Relaxed crystal structures

Ti2Rh3 (I4/mmm), relaxed in r2SCAN:
{"group": "I4/mmm", "cell": {"a": 3.116, "c": 15.115}, "sites": [["Ti", "4e", 0, 0, 0.3929], ["Rh", "2a", 0, 0, 0], ["Rh", "4e", 0, 0, 0.1874]]}

Ti2Tc3 (I4/mmm), relaxed in r2SCAN:
{"group": "I4/mmm", "cell": {"a": 3.076, "c": 15.567}, "sites": [["Ti", "4e", 0, 0, 0.4037], ["Tc", "2a", 0, 0, 0], ["Tc", "4e", 0, 0, 0.2031]]}

Ti2Pd3 (Cmcm), relaxed in PBEsol:
{"group": "Cmcm", "cell": {"a": 14.106, "b": 4.686, "c": 4.559}, "sites": [["Ti", "8g", 0.1078, 0.2244, 0.25], ["Pd", "4c", 0, 0.7006, 0.25], ["Pd", "8g", 0.1955, 0.7096, 0.25]]}

Ti2Mo3 (I4/mmm), relaxed in r2SCAN:
{"group": "I4/mmm", "cell": {"a": 3.147, "c": 15.86}, "sites": [["Ti", "4e", 0, 0, 0.4016], ["Mo", "2a", 0, 0, 0], ["Mo", "4e", 0, 0, 0.2043]]}

Ti2Mo3 (R-3m), relaxed in r2SCAN:
{"group": "R-3m", "cell": {"a": 4.494, "c": 13.52}, "sites": [["Ti", "6c", 0, 0, 0.2044], ["Mo", "3a", 0, 0, 0], ["Mo", "6c", 0, 0, 0.4038]]}
